Relaxed structures from a DFT study of Ta((CH3)3CN)(N(CH3)2)2(NH) adsorbed on N-terminated ε-TaN(10-11)

They can include metastable forms and reference structures, such as a clean host or a free molecule. Learned potentials proposed many of the starting structures, and made any amorphous part.

A slab (C8H22N88Ta85), relaxed in rev-vdW-DF2 with the first 98 atoms held:
203
Lattice="14.9646 0 0 -5.2147 13.088 0 0 0 27.5" pbc="T T F"
N 11.251 1.442 6
N 1.955 3.312 6
N 7.623 5.182 6
N -1.673 7.051 6
N 3.996 8.921 6
N 9.664 10.791 6
N 0.368 12.661 6
Ta 7.607 0.112 6.553
Ta 13.276 1.981 6.553
Ta 3.98 3.851 6.553
Ta 9.648 5.721 6.553
Ta 0.352 7.59 6.553
Ta 6.02 9.46 6.553
Ta -3.276 11.33 6.553
N 3.023 0.073 6.961
Ta 1.599 1.541 6.961
N 8.692 1.943 6.961
Ta 7.267 3.411 6.961
N -0.604 3.812 6.961
Ta -2.029 5.281 6.961
N 5.064 5.682 6.961
Ta 3.64 7.15 6.961
N 10.732 7.552 6.961
Ta 9.308 9.02 6.961
N 1.436 9.422 6.961
Ta 0.012 10.89 6.961
N 7.105 11.291 6.961
Ta 5.68 12.76 6.961
Ta 4.886 1.101 7.369
Ta 10.555 2.971 7.369
Ta 1.259 4.841 7.369
Ta 6.927 6.711 7.369
Ta -2.369 8.58 7.369
Ta 3.3 10.45 7.369
Ta 8.968 12.32 7.369
N -0.182 1.239 7.922
N 5.487 3.109 7.922
N 11.155 4.979 7.922
N 1.859 6.848 7.922
N 7.527 8.718 7.922
N -1.769 10.588 7.922
N 3.9 12.457 7.922
N 6.716 0.673 8.447
N 12.385 2.542 8.447
N 3.089 4.412 8.447
N 8.757 6.282 8.447
N -0.539 8.151 8.447
N 5.129 10.021 8.447
N -4.167 11.891 8.447
Ta 8.741 1.212 9
Ta -0.555 3.081 9
Ta 5.113 4.951 9
Ta 10.782 6.821 9
Ta 1.486 8.69 9
Ta 7.154 10.56 9
Ta -2.142 12.43 9
Ta 12.029 0.772 9.408
N 4.157 1.173 9.408
Ta 2.733 2.641 9.408
N 9.826 3.043 9.408
Ta 8.401 4.511 9.408
N 0.529 4.912 9.408
Ta -0.895 6.381 9.408
N 6.198 6.782 9.408
Ta 4.773 8.251 9.408
N -3.098 8.652 9.408
Ta 10.442 10.12 9.408
N 2.57 10.521 9.408
Ta 1.146 11.99 9.408
N 8.239 12.391 9.408
Ta 0.352 0.332 9.816
Ta 6.02 2.201 9.816
Ta 11.689 4.071 9.816
Ta 2.393 5.941 9.816
Ta 8.061 7.811 9.816
Ta -1.235 9.68 9.816
Ta 4.433 11.55 9.816
N 10.248 0.469 10.369
N 0.952 2.339 10.369
N 6.62 4.209 10.369
N 12.289 6.078 10.369
N 2.993 7.948 10.369
N 8.661 9.818 10.369
N -0.635 11.688 10.369
N 7.85 1.772 10.894
N -1.446 3.642 10.894
N 4.223 5.512 10.894
N 9.891 7.382 10.894
N 0.595 9.251 10.894
N 6.263 11.121 10.894
N -3.033 12.991 10.894
Ta 4.206 0.442 11.447
Ta 9.875 2.312 11.447
Ta 0.579 4.181 11.447
Ta 6.247 6.051 11.447
Ta -3.049 7.921 11.447
Ta 2.619 9.79 11.447
Ta 8.288 11.66 11.447
Ta 13.186 1.863 11.846
Ta 3.887 3.736 11.849
N 1.658 6.003 11.85
N 7.331 7.884 11.838
Ta 5.914 9.348 11.845
N 14.6 0.387 11.858
N 5.301 2.267 11.86
N 10.951 4.144 11.864
Ta 9.544 5.614 11.865
Ta 0.242 7.473 11.855
N -1.961 9.745 11.854
Ta -3.377 11.212 11.854
N 3.715 11.609 11.853
Ta 2.303 13.081 11.853
Ta 1.496 1.425 12.261
Ta 7.154 3.307 12.271
Ta 12.816 5.17 12.309
Ta 3.527 7.038 12.261
Ta 9.194 8.919 12.265
Ta -0.099 10.782 12.261
Ta 5.575 12.646 12.267
N 11.397 1.575 12.793
N 2.097 3.442 12.787
N 7.756 5.309 12.787
N -1.545 7.184 12.798
N 4.133 9.053 12.789
N 9.802 10.924 12.804
N 0.509 12.795 12.796
N 3.312 0.955 13.33
N 5.337 6.574 13.326
N 11.009 8.434 13.346
N 1.721 10.32 13.33
N 7.39 12.188 13.336
N 8.961 2.81 13.388
N -0.315 4.689 13.381
Ta 5.377 1.614 13.933
Ta 11.014 3.411 13.914
Ta 1.758 5.342 13.915
Ta 7.396 7.215 13.892
Ta -1.85 9.072 13.915
Ta 3.8 10.95 13.933
Ta 9.478 12.81 13.94
Ta -0.715 2.854 14.225
Ta 1.332 8.517 14.247
Ta 8.556 0.981 14.252
N 0.795 1.528 14.319
N 6.422 3.439 14.323
Ta 4.921 4.787 14.27
N 2.813 7.155 14.319
N 8.452 9.041 14.287
Ta 6.965 10.39 14.267
N -0.819 10.899 14.315
Ta -2.32 12.246 14.268
N 4.875 12.754 14.33
N 12.084 5.28 14.385
Ta 10.576 6.741 14.401
Ta 11.983 0.742 14.593
Ta 2.675 2.605 14.583
Ta 4.688 8.225 14.594
Ta 10.38 10.059 14.628
Ta 1.073 11.956 14.589
Ta 8.276 4.475 14.651
Ta -0.881 6.334 14.71
N 8.753 6.358 15.109
N -0.408 8.2 15.147
N 6.801 0.698 15.155
N 12.508 2.619 15.206
N 3.168 4.436 15.166
N 5.219 10.041 15.167
N -4.058 11.906 15.162
N 9.958 3.892 15.798
H 9.837 2.964 16.235
Ta 11.802 4.821 16.441
H 9.462 8.945 16.388
H -0.132 3.563 16.623
N 11.012 6.517 16.713
H 11.287 9.207 16.699
N -0.999 5.522 16.76
C 10.3 8.907 17.124
C -0.068 4.479 17.237
H 0.976 4.831 17.188
H 8.296 7.033 17.154
H -1.452 7.491 17.434
H 13.351 2.24 17.618
C -0.853 6.63 17.738
C 10.382 7.459 17.674
H 0.205 6.946 17.787
H 10.039 9.612 17.927
C 8.942 7.039 18.038
N 11.835 3.644 18.092
H 11.87 1.54 18.309
H -0.313 4.203 18.279
C 12.559 2.411 18.352
H 8.913 6.037 18.486
H -1.166 6.293 18.742
H 8.539 7.751 18.775
H -2.819 8.063 18.841
H 10.147 4.675 18.85
H 10.066 2.904 19.003
C 11.203 7.52 18.979
C 10.745 3.78 19.05
H 11.432 6.512 19.347
H 13.004 2.417 19.366
H 10.622 8.045 19.751
H 11.129 3.847 20.087

A slab (C8H22N88Ta85), relaxed in rev-vdW-DF2 with the first 98 atoms held:
203
Lattice="14.9646 0 0 -5.2147 13.088 0 0 0 27.5" pbc="T T F"
N 11.251 1.442 6
N 1.955 3.312 6
N 7.623 5.182 6
N -1.673 7.051 6
N 3.996 8.921 6
N 9.664 10.791 6
N 0.368 12.661 6
Ta 7.607 0.112 6.553
Ta 13.276 1.981 6.553
Ta 3.98 3.851 6.553
Ta 9.648 5.721 6.553
Ta 0.352 7.59 6.553
Ta 6.02 9.46 6.553
Ta -3.276 11.33 6.553
N 3.023 0.073 6.961
Ta 1.599 1.541 6.961
N 8.692 1.943 6.961
Ta 7.267 3.411 6.961
N -0.604 3.812 6.961
Ta -2.029 5.281 6.961
N 5.064 5.682 6.961
Ta 3.64 7.15 6.961
N 10.732 7.552 6.961
Ta 9.308 9.02 6.961
N 1.436 9.422 6.961
Ta 0.012 10.89 6.961
N 7.105 11.291 6.961
Ta 5.68 12.76 6.961
Ta 4.886 1.101 7.369
Ta 10.555 2.971 7.369
Ta 1.259 4.841 7.369
Ta 6.927 6.711 7.369
Ta -2.369 8.58 7.369
Ta 3.3 10.45 7.369
Ta 8.968 12.32 7.369
N -0.182 1.239 7.922
N 5.487 3.109 7.922
N 11.155 4.979 7.922
N 1.859 6.848 7.922
N 7.527 8.718 7.922
N -1.769 10.588 7.922
N 3.9 12.457 7.922
N 6.716 0.673 8.447
N 12.385 2.542 8.447
N 3.089 4.412 8.447
N 8.757 6.282 8.447
N -0.539 8.151 8.447
N 5.129 10.021 8.447
N -4.167 11.891 8.447
Ta 8.741 1.212 9
Ta -0.555 3.081 9
Ta 5.113 4.951 9
Ta 10.782 6.821 9
Ta 1.486 8.69 9
Ta 7.154 10.56 9
Ta -2.142 12.43 9
Ta 12.029 0.772 9.408
N 4.157 1.173 9.408
Ta 2.733 2.641 9.408
N 9.826 3.043 9.408
Ta 8.401 4.511 9.408
N 0.529 4.912 9.408
Ta -0.895 6.381 9.408
N 6.198 6.782 9.408
Ta 4.773 8.251 9.408
N -3.098 8.652 9.408
Ta 10.442 10.12 9.408
N 2.57 10.521 9.408
Ta 1.146 11.99 9.408
N 8.239 12.391 9.408
Ta 0.352 0.332 9.816
Ta 6.02 2.201 9.816
Ta 11.689 4.071 9.816
Ta 2.393 5.941 9.816
Ta 8.061 7.811 9.816
Ta -1.235 9.68 9.816
Ta 4.433 11.55 9.816
N 10.248 0.469 10.369
N 0.952 2.339 10.369
N 6.62 4.209 10.369
N 12.289 6.078 10.369
N 2.993 7.948 10.369
N 8.661 9.818 10.369
N -0.635 11.688 10.369
N 7.85 1.772 10.894
N -1.446 3.642 10.894
N 4.223 5.512 10.894
N 9.891 7.382 10.894
N 0.595 9.251 10.894
N 6.263 11.121 10.894
N -3.033 12.991 10.894
Ta 4.206 0.442 11.447
Ta 9.875 2.312 11.447
Ta 0.579 4.181 11.447
Ta 6.247 6.051 11.447
Ta -3.049 7.921 11.447
Ta 2.619 9.79 11.447
Ta 8.288 11.66 11.447
N 5.294 2.266 11.85
Ta 3.881 3.735 11.85
Ta 0.259 7.475 11.849
N 14.587 0.393 11.859
Ta 13.177 1.865 11.852
N 10.965 4.134 11.856
Ta 9.555 5.606 11.851
N 1.672 6.004 11.854
N 7.334 7.876 11.852
Ta 5.915 9.346 11.854
N -1.955 9.749 11.86
Ta -3.373 11.214 11.852
N 3.701 11.608 11.865
Ta 2.295 13.084 11.862
Ta 1.481 1.425 12.266
Ta 7.152 3.306 12.261
Ta 12.824 5.169 12.266
Ta 3.537 7.046 12.263
Ta 9.198 8.91 12.264
Ta -0.096 10.791 12.277
Ta 5.562 12.638 12.271
N 11.39 1.574 12.794
N 2.091 3.436 12.79
N 7.77 5.315 12.789
N -1.527 7.186 12.792
N 4.128 9.059 12.808
N 9.804 10.921 12.795
N 0.497 12.797 12.789
N 3.296 0.96 13.333
N 8.969 2.843 13.32
N -0.326 4.695 13.337
N 11.017 8.439 13.337
N 7.382 12.175 13.339
N 5.355 6.566 13.354
N 1.715 10.308 13.403
Ta 5.377 1.599 13.92
Ta 11.047 3.475 13.932
Ta 1.749 5.329 13.921
Ta 7.442 7.205 13.921
Ta -1.873 9.085 13.93
Ta 9.444 12.815 13.937
Ta 3.805 10.909 13.96
Ta 8.567 1.068 14.241
N 0.754 1.548 14.323
Ta -0.74 2.899 14.27
N 6.437 3.428 14.314
Ta 4.931 4.757 14.257
N 12.103 5.291 14.325
Ta 10.612 6.645 14.275
N 2.809 7.11 14.281
Ta 1.338 8.481 14.292
N 8.477 9.022 14.318
Ta 6.979 10.37 14.26
N -0.842 10.914 14.319
Ta -2.34 12.259 14.271
N 4.842 12.768 14.321
Ta 11.939 0.748 14.6
Ta 2.653 2.601 14.592
Ta 8.331 4.481 14.593
Ta -0.969 6.351 14.592
Ta 10.363 10.087 14.596
Ta 1.02 11.952 14.646
Ta 4.698 8.14 14.687
N 6.815 0.753 15.115
N 3.174 4.419 15.147
N -0.436 8.175 15.142
N 12.47 2.566 15.161
N 8.856 6.306 15.161
N 5.259 10.047 15.216
N -4.089 11.914 15.163
N 2.706 11.422 15.777
H 3.036 12.259 16.282
N 4.448 7.868 16.834
H 5.809 11.784 16.843
H 2.698 6.654 16.867
Ta 3.447 9.848 16.957
H -0.487 9.868 16.964
H 6.375 8.727 17.224
H 4.207 5.802 17.284
C 3.654 6.752 17.392
H 6.281 6.958 17.433
H 0.2 7.44 17.517
C 5.736 7.908 17.579
N 2.002 9.4 17.927
C 5.692 11.704 17.933
C -0.308 10.145 18.012
H 0.029 11.194 18.061
N 4.553 10.862 18.279
H 6.636 11.296 18.347
H 5.561 12.721 18.352
H 3.46 6.932 18.462
C 0.303 7.755 18.564
C 0.757 9.224 18.636
H -1.262 10.065 18.556
H 5.544 8.047 18.659
H 1.035 7.1 19.06
H -0.669 7.631 19.066
C 4.358 10.872 19.725
H 3.538 10.209 20.008
C 0.95 9.612 20.114
H 4.137 11.894 20.089
H 5.28 10.535 20.238
H 1.257 10.665 20.203
H 1.715 8.978 20.587
H 0.006 9.48 20.664

A slab (C8H22N88Ta85), relaxed in rev-vdW-DF2 with the first 98 atoms held:
203
Lattice="14.9646 0 0 -5.2147 13.088 0 0 0 27.5" pbc="T T F"
N 11.251 1.442 6
N 1.955 3.312 6
N 7.623 5.182 6
N -1.673 7.051 6
N 3.996 8.921 6
N 9.664 10.791 6
N 0.368 12.661 6
Ta 7.607 0.112 6.553
Ta 13.276 1.981 6.553
Ta 3.98 3.851 6.553
Ta 9.648 5.721 6.553
Ta 0.352 7.59 6.553
Ta 6.02 9.46 6.553
Ta -3.276 11.33 6.553
N 3.023 0.073 6.961
Ta 1.599 1.541 6.961
N 8.692 1.943 6.961
Ta 7.267 3.411 6.961
N -0.604 3.812 6.961
Ta -2.029 5.281 6.961
N 5.064 5.682 6.961
Ta 3.64 7.15 6.961
N 10.732 7.552 6.961
Ta 9.308 9.02 6.961
N 1.436 9.422 6.961
Ta 0.012 10.89 6.961
N 7.105 11.291 6.961
Ta 5.68 12.76 6.961
Ta 4.886 1.101 7.369
Ta 10.555 2.971 7.369
Ta 1.259 4.841 7.369
Ta 6.927 6.711 7.369
Ta -2.369 8.58 7.369
Ta 3.3 10.45 7.369
Ta 8.968 12.32 7.369
N -0.182 1.239 7.922
N 5.487 3.109 7.922
N 11.155 4.979 7.922
N 1.859 6.848 7.922
N 7.527 8.718 7.922
N -1.769 10.588 7.922
N 3.9 12.457 7.922
N 6.716 0.673 8.447
N 12.385 2.542 8.447
N 3.089 4.412 8.447
N 8.757 6.282 8.447
N -0.539 8.151 8.447
N 5.129 10.021 8.447
N -4.167 11.891 8.447
Ta 8.741 1.212 9
Ta -0.555 3.081 9
Ta 5.113 4.951 9
Ta 10.782 6.821 9
Ta 1.486 8.69 9
Ta 7.154 10.56 9
Ta -2.142 12.43 9
Ta 12.029 0.772 9.408
N 4.157 1.173 9.408
Ta 2.733 2.641 9.408
N 9.826 3.043 9.408
Ta 8.401 4.511 9.408
N 0.529 4.912 9.408
Ta -0.895 6.381 9.408
N 6.198 6.782 9.408
Ta 4.773 8.251 9.408
N -3.098 8.652 9.408
Ta 10.442 10.12 9.408
N 2.57 10.521 9.408
Ta 1.146 11.99 9.408
N 8.239 12.391 9.408
Ta 0.352 0.332 9.816
Ta 6.02 2.201 9.816
Ta 11.689 4.071 9.816
Ta 2.393 5.941 9.816
Ta 8.061 7.811 9.816
Ta -1.235 9.68 9.816
Ta 4.433 11.55 9.816
N 10.248 0.469 10.369
N 0.952 2.339 10.369
N 6.62 4.209 10.369
N 12.289 6.078 10.369
N 2.993 7.948 10.369
N 8.661 9.818 10.369
N -0.635 11.688 10.369
N 7.85 1.772 10.894
N -1.446 3.642 10.894
N 4.223 5.512 10.894
N 9.891 7.382 10.894
N 0.595 9.251 10.894
N 6.263 11.121 10.894
N -3.033 12.991 10.894
Ta 4.206 0.442 11.447
Ta 9.875 2.312 11.447
Ta 0.579 4.181 11.447
Ta 6.247 6.051 11.447
Ta -3.049 7.921 11.447
Ta 2.619 9.79 11.447
Ta 8.288 11.66 11.447
Ta 3.89 3.736 11.85
Ta 9.558 5.606 11.848
N 7.325 7.872 11.849
N -1.964 9.756 11.844
Ta -3.384 11.217 11.845
N 14.598 0.39 11.854
Ta 13.186 1.863 11.853
N 5.304 2.26 11.857
N 10.971 4.135 11.86
N 1.655 6.014 11.855
Ta 0.245 7.483 11.856
Ta 5.907 9.343 11.858
N 3.706 11.613 11.855
Ta 2.29 13.081 11.857
Ta 1.492 1.427 12.269
Ta 7.166 3.295 12.261
Ta 12.824 5.179 12.274
Ta 3.524 7.041 12.292
Ta 9.194 8.908 12.263
Ta -0.103 10.791 12.268
Ta 5.569 12.649 12.262
N 11.393 1.575 12.797
N 2.099 3.445 12.796
N 7.77 5.313 12.783
N -1.536 7.182 12.792
N 4.123 9.055 12.791
N 9.799 10.922 12.791
N 0.503 12.799 12.799
N 3.307 0.976 13.338
N 8.983 2.823 13.33
N 11.008 8.445 13.33
N 7.386 12.181 13.331
N -0.335 4.685 13.385
N 5.36 6.553 13.381
N 1.715 10.293 13.373
Ta 5.393 1.6 13.937
Ta 11.051 3.483 13.933
Ta 1.717 5.288 13.911
Ta 7.43 7.206 13.91
Ta -1.891 9.09 13.903
Ta 3.818 10.941 13.917
Ta 9.461 12.818 13.935
Ta 4.956 4.723 14.227
Ta 8.565 1.027 14.271
N 0.793 1.534 14.332
Ta -0.737 2.853 14.25
N 6.47 3.4 14.32
N 12.098 5.309 14.328
Ta 10.6 6.657 14.272
N 2.82 7.127 14.325
N 8.467 9.032 14.323
Ta 6.976 10.382 14.259
N -0.858 10.929 14.28
Ta -2.345 12.266 14.264
N 4.852 12.764 14.316
Ta 1.31 8.573 14.401
Ta 11.957 0.734 14.59
Ta 2.684 2.62 14.595
Ta 8.347 4.473 14.581
Ta 10.351 10.094 14.597
Ta 1.079 11.944 14.631
Ta -1.007 6.356 14.656
Ta 4.746 8.16 14.714
N -0.52 8.237 15.126
N 6.819 0.694 15.16
N 12.475 2.566 15.152
N 3.204 4.505 15.23
N 8.841 6.308 15.16
N 5.228 10.038 15.158
N -4.087 11.909 15.172
N 0.687 5.771 15.795
H 0.483 4.857 16.229
H 0.025 10.431 16.323
Ta 2.63 6.548 16.386
N 1.941 8.371 16.524
H 1.789 11.075 16.52
H 5.302 5.08 16.64
N 4.802 7.173 16.778
H 6.694 6.179 16.94
C 0.877 10.606 17.002
C 5.624 6.004 17.154
H 1.643 3.746 17.279
H -0.572 8.291 17.508
H 6.349 8.419 17.539
H 4.753 9.195 17.463
C 1.38 9.256 17.576
C 5.265 8.257 17.682
H 0.542 11.279 17.805
N 2.515 5.492 18.119
H 5.51 5.792 18.233
H 3.229 10.231 18.218
C 1.892 4.184 18.258
C 0.196 8.54 18.251
C 2.426 9.612 18.642
H 0.546 7.608 18.722
H 5.105 7.989 18.743
H 2.576 3.475 18.764
H 0.963 4.235 18.859
H -0.248 9.185 19.026
H 2.865 8.713 19.087
H 3.576 6.859 19.337
C 3.05 5.901 19.409
H 1.942 10.188 19.445
H 3.759 5.15 19.811
H 2.24 6.017 20.156

A slab (C8H22N88Ta85), relaxed in rev-vdW-DF2 with the first 98 atoms held:
203
Lattice="14.9646 0 0 -5.2147 13.088 0 0 0 27.5" pbc="T T F"
N 11.251 1.442 6
N 1.955 3.312 6
N 7.623 5.182 6
N -1.673 7.051 6
N 3.996 8.921 6
N 9.664 10.791 6
N 0.368 12.661 6
Ta 7.607 0.112 6.553
Ta 13.276 1.981 6.553
Ta 3.98 3.851 6.553
Ta 9.648 5.721 6.553
Ta 0.352 7.59 6.553
Ta 6.02 9.46 6.553
Ta -3.276 11.33 6.553
N 3.023 0.073 6.961
Ta 1.599 1.541 6.961
N 8.692 1.943 6.961
Ta 7.267 3.411 6.961
N -0.604 3.812 6.961
Ta -2.029 5.281 6.961
N 5.064 5.682 6.961
Ta 3.64 7.15 6.961
N 10.732 7.552 6.961
Ta 9.308 9.02 6.961
N 1.436 9.422 6.961
Ta 0.012 10.89 6.961
N 7.105 11.291 6.961
Ta 5.68 12.76 6.961
Ta 4.886 1.101 7.369
Ta 10.555 2.971 7.369
Ta 1.259 4.841 7.369
Ta 6.927 6.711 7.369
Ta -2.369 8.58 7.369
Ta 3.3 10.45 7.369
Ta 8.968 12.32 7.369
N -0.182 1.239 7.922
N 5.487 3.109 7.922
N 11.155 4.979 7.922
N 1.859 6.848 7.922
N 7.527 8.718 7.922
N -1.769 10.588 7.922
N 3.9 12.457 7.922
N 6.716 0.673 8.447
N 12.385 2.542 8.447
N 3.089 4.412 8.447
N 8.757 6.282 8.447
N -0.539 8.151 8.447
N 5.129 10.021 8.447
N -4.167 11.891 8.447
Ta 8.741 1.212 9
Ta -0.555 3.081 9
Ta 5.113 4.951 9
Ta 10.782 6.821 9
Ta 1.486 8.69 9
Ta 7.154 10.56 9
Ta -2.142 12.43 9
Ta 12.029 0.772 9.408
N 4.157 1.173 9.408
Ta 2.733 2.641 9.408
N 9.826 3.043 9.408
Ta 8.401 4.511 9.408
N 0.529 4.912 9.408
Ta -0.895 6.381 9.408
N 6.198 6.782 9.408
Ta 4.773 8.251 9.408
N -3.098 8.652 9.408
Ta 10.442 10.12 9.408
N 2.57 10.521 9.408
Ta 1.146 11.99 9.408
N 8.239 12.391 9.408
Ta 0.352 0.332 9.816
Ta 6.02 2.201 9.816
Ta 11.689 4.071 9.816
Ta 2.393 5.941 9.816
Ta 8.061 7.811 9.816
Ta -1.235 9.68 9.816
Ta 4.433 11.55 9.816
N 10.248 0.469 10.369
N 0.952 2.339 10.369
N 6.62 4.209 10.369
N 12.289 6.078 10.369
N 2.993 7.948 10.369
N 8.661 9.818 10.369
N -0.635 11.688 10.369
N 7.85 1.772 10.894
N -1.446 3.642 10.894
N 4.223 5.512 10.894
N 9.891 7.382 10.894
N 0.595 9.251 10.894
N 6.263 11.121 10.894
N -3.033 12.991 10.894
Ta 4.206 0.442 11.447
Ta 9.875 2.312 11.447
Ta 0.579 4.181 11.447
Ta 6.247 6.051 11.447
Ta -3.049 7.921 11.447
Ta 2.619 9.79 11.447
Ta 8.288 11.66 11.447
Ta 5.927 9.343 11.849
N 14.582 0.394 11.861
Ta 13.173 1.867 11.857
N 5.288 2.264 11.859
Ta 3.876 3.734 11.856
N 10.962 4.136 11.85
Ta 9.549 5.604 11.851
N 1.67 6.004 11.858
Ta 0.258 7.475 11.851
N 7.342 7.872 11.854
N -1.961 9.744 11.853
Ta -3.38 11.216 11.856
N 3.715 11.618 11.862
Ta 2.296 13.084 11.852
Ta 1.48 1.427 12.271
Ta 7.149 3.295 12.267
Ta 12.819 5.177 12.26
Ta 3.528 7.039 12.265
Ta 9.208 8.915 12.264
Ta -0.096 10.777 12.263
Ta 5.573 12.66 12.277
N 11.379 1.577 12.789
N 2.091 3.445 12.8
N 7.761 5.306 12.792
N -1.527 7.184 12.79
N 4.139 9.055 12.795
N 9.799 10.93 12.808
N 0.508 12.79 12.794
N 3.3 0.959 13.343
N 8.965 2.83 13.334
N -0.328 4.716 13.317
N 5.343 6.565 13.336
N 1.723 10.308 13.337
N 11.02 8.437 13.352
N 7.386 12.173 13.4
Ta 5.363 1.594 13.935
Ta 11.044 3.465 13.921
Ta 1.757 5.34 13.934
Ta 7.42 7.198 13.924
Ta -1.856 9.07 13.921
Ta 3.796 10.955 13.935
Ta 9.469 12.786 13.943
Ta -0.735 2.941 14.234
Ta -2.299 12.24 14.248
Ta 8.547 1.041 14.273
N 0.74 1.554 14.293
N 6.423 3.417 14.324
Ta 4.928 4.768 14.27
N 12.106 5.295 14.316
Ta 10.603 6.63 14.262
N 2.805 7.159 14.323
Ta 1.315 8.514 14.274
N 8.478 8.985 14.285
Ta 6.992 10.341 14.257
N -0.812 10.883 14.319
N 4.834 12.783 14.324
Ta 11.917 0.727 14.644
Ta 2.637 2.599 14.639
Ta 8.323 4.472 14.594
Ta -0.966 6.348 14.594
Ta 4.702 8.215 14.593
Ta 1.068 11.957 14.595
Ta 10.37 10.011 14.687
N 12.485 2.617 15.117
N 5.232 10.04 15.146
N 6.796 0.697 15.165
N 3.179 4.433 15.16
N 8.848 6.292 15.155
N -0.441 8.173 15.161
N -4.033 11.922 15.19
N 13.582 0.177 15.827
H 13.849 1.071 16.275
H 2.679 1.344 16.454
N 10.168 9.838 16.875
H 8.234 8.941 16.956
H 6.75 10.91 17.033
Ta 9.526 11.965 17.01
H 1.322 2.412 17.133
H -2.736 10.338 17.172
H 9.579 7.831 17.277
C 2.26 1.88 17.355
H -3.133 8.619 17.427
C 9.215 8.859 17.441
C -3.495 9.653 17.57
H -1.601 12.573 17.613
H 3.018 2.589 17.717
N -4.261 12.968 17.917
C 6.837 11.147 18.105
H 6.048 11.892 18.336
C 2.005 0.742 18.381
N 8.151 11.666 18.438
H 9.095 9.031 18.525
C -1.911 13.026 18.569
H -3.615 9.847 18.653
H 6.6 10.221 18.665
H 4.122 0.584 18.923
H -2.069 12.221 19.3
H 0.65 1.952 19.588
C 1.588 1.392 19.713
C 8.236 11.997 19.851
H 2.367 2.081 20.075
H 9.223 12.409 20.085
H 7.463 12.74 20.128
H 1.43 0.616 20.475
H 8.065 11.1 20.479
